Relaxed crystal structures

NaGe2 (C2/m), relaxed in r2SCAN:
{"group": "C2/m", "cell": {"a": 18.584, "b": 3.981, "c": 7.68, "beta": 87.94}, "sites": [["Ge", "4i", 0.0505, 0, 0.8977], ["Ge", "4i", 0.0286, 0, 0.3518], ["Ge", "4i", 0.609, 0, 0.3049], ["Ge", "4i", 0.6264, 0, 0.9526], ["Na", "4i", 0.2134, 0, 0.1562], ["Na", "4i", 0.157, 0, 0.602]]}

SnGe2 (Imm2), relaxed in r2SCAN:
{"group": "Imm2", "cell": {"a": 4.224, "b": 12.674, "c": 5.987}, "sites": [["Ge", "2a", 0, 0, 0], ["Sn", "4d", 0, 0.335, -0.001], ["Ge", "2b", 0, 0.5, 0.2718], ["Ge", "4d", 0, 0.1587, 0.2371]]}

Ge2Sb (C2/m), relaxed in r2SCAN:
{"group": "C2/m", "cell": {"a": 17.414, "b": 4.076, "c": 9.926, "beta": 108.76}, "sites": [["Sb", "4i", 0.9108, 0, 0.1456], ["Sb", "4i", 0.7738, 0, 0.7694], ["Ge", "4i", 0.505, 0, 0.1278], ["Ge", "4i", 0.3539, 0, 0.7051], ["Ge", "4i", 0.9299, 0, 0.423], ["Ge", "4i", 0.359, 0, 0.4608]]}
